Relaxed surfaces of Al2S3 (Cc)

Miller indices refer to the conventional cell with roughly a = 11.2 Å, b = 6.5 Å, c = 7.1 Å, beta = 121.3°. A slab's termination, or an adsorbate's site, needn't be the most stable one. Unless it was free, the lattice is the bulk crystal's, which may come from another functional.

A (110) slab (12 Al and 18 S atoms), relaxed in r2SCAN with the first 12 atoms held:
30
Lattice="6.5066 0 0 -3.1961 6.2699 0 0 0 29.1944" pbc="T T F"
S 4.567 3.035 11.493
S 0.408 5.8 12.331
S 1.416 2.364 13.315
Al 3.468 3.066 13.522
S 3.61 5.261 14.201
Al 1.438 5.98 14.242
S 4.712 1.874 15.028
Al 0.363 2.638 15.201
S 0.326 4.822 15.9
Al -1.857 5.456 16.238
S 1.346 1.393 16.864
S 3.693 4.158 17.702
S 0.869 2.535 6.979
S 4.409 3.964 7.972
Al 0.072 4.127 8.341
S 3.452 0.321 8.787
Al 1.494 1.534 8.817
Al 3.457 4.326 9.869
S 1.385 3.446 10.145
S 0.201 0.271 10.412
Al 4.521 0.809 10.74
Al 0.299 1.391 18.845
S 4.763 0.423 18.982
Al -1.737 4.447 19.569
S 0.25 3.477 19.758
S 1.5 0.318 20.415
Al 1.767 4.94 20.622
Al 3.591 1.211 20.795
S 3.485 3.488 21.206
S 1.2 6.158 22.353

A (010) slab (16 Al and 24 S atoms), relaxed in r2SCAN:
40
Lattice="7.0375 0 0 -1.1275 9.6176 0 0 0 26.0004" pbc="T T F"
S 3.013 3.052 6.003
S 2.768 9.321 7.094
S 0.695 6.012 7.158
Al 2.309 4.603 7.289
Al 2.608 1.397 7.392
S 0.927 1.581 8.772
Al 3.211 9.212 9.24
Al 1.132 6.165 9.322
S 5.147 7.964 9.279
S 3.05 4.894 9.406
Al -0.324 9.442 10.112
S 4.571 1.542 10.263
S -0.408 4.828 10.368
S 1.525 8.112 10.397
Al 4.732 6.071 10.465
S 0.214 0.161 12.334
Al 5.245 1.27 12.324
S 2.022 3.227 12.517
S 4.005 6.471 12.472
Al 0.131 4.544 12.577
Al 3.65 4.544 13.424
S 5.54 3.227 13.483
S 0.486 6.471 13.529
S 3.733 0.161 13.666
Al 1.726 1.27 13.676
Al 1.213 6.071 15.536
S 3.111 4.828 15.632
S 5.043 8.112 15.603
S 1.053 1.542 15.737
Al 3.195 9.442 15.888
S -0.468 4.894 16.594
Al 4.651 6.165 16.679
S 1.628 7.964 16.721
Al -0.308 9.212 16.761
S 4.446 1.581 17.228
Al 6.126 1.397 18.608
Al 5.828 4.603 18.711
S 4.213 6.012 18.842
S -0.751 9.321 18.906
S 6.532 3.052 19.997

A (201) slab (16 Al and 24 S atoms), relaxed in r2SCAN with the first 16 atoms held:
40
Lattice="6.4745 0 0 -3.2372 11.0894 0 0 0 26.6526" pbc="T T F"
S 0.581 3.098 11.059
S -0.593 9.587 11.538
Al 2.803 2.768 11.588
S 3.736 4.802 12.063
Al -2.612 9.101 12.191
S 2.656 11.017 12.585
S 0.593 6.416 13.063
Al 0.434 10.687 13.113
S 2.739 1.631 13.589
Al 2.612 5.93 13.717
S 3.818 7.846 14.111
S -0.593 3.246 14.589
Al -0.434 7.516 14.639
S 0.498 9.55 15.115
Al 3.863 2.759 15.243
S 2.656 4.675 15.637
S 3.918 8.029 7.057
S 0.781 9.609 7.706
Al -0.658 8.102 8.027
S 2.602 4.955 8.439
Al 2.809 9.275 8.532
S 0.575 0.096 8.997
Al 0.82 4.677 9.566
S -0.623 6.348 9.552
S 3.847 1.754 9.978
Al 3.647 6.004 10.078
Al 5.851 1.062 10.528
S 2.721 7.995 10.557
Al 0.462 4.205 16.255
S -2.738 10.93 16.367
S -0.495 6.37 16.623
Al -0.544 10.78 16.768
S 3.795 1.585 17.185
Al 0.703 7.849 17.747
Al 6.034 1.324 17.937
S 2.791 7.55 18.083
S 0.447 3.299 18.246
Al 3.586 9.608 18.301
S -0.527 9.477 18.646
S 2.74 11.059 19.679

A (100) slab (12 Al and 18 S atoms), relaxed in r2SCAN with the first 12 atoms held:
30
Lattice="6.4745 0 0 0 7.0375 0 0 0 28.3463" pbc="T T F"
S 2.739 1.034 11.769
S 3.736 4.553 11.769
S 5.881 2.055 13.37
S 0.593 5.574 13.37
Al 3.863 1.333 13.748
Al 2.612 4.852 13.748
S 2.656 2.889 14.934
S 3.818 6.408 14.934
Al 0.434 2.363 15.267
Al 6.04 5.881 15.267
S 0.498 0.471 16.578
S 5.976 3.989 16.578
S 0.236 0.069 7.181
S 3.025 5.379 8.746
Al 6.027 1.423 8.802
S 3.794 1.744 8.751
Al 0.746 5.69 8.796
S 0.548 3.408 9.507
Al 2.824 3.38 10.007
Al 3.885 6.78 10.323
S 6.177 6.892 10.498
S 3.508 0.915 18.083
Al 5.759 0.788 18.401
Al 0.387 4.306 18.605
S 2.635 4.363 19.137
Al 2.492 2.074 19.8
S 0.171 2.36 19.762
S 5.87 5.99 19.793
Al 3.582 6.361 19.77
S 2.935 0.644 21.421
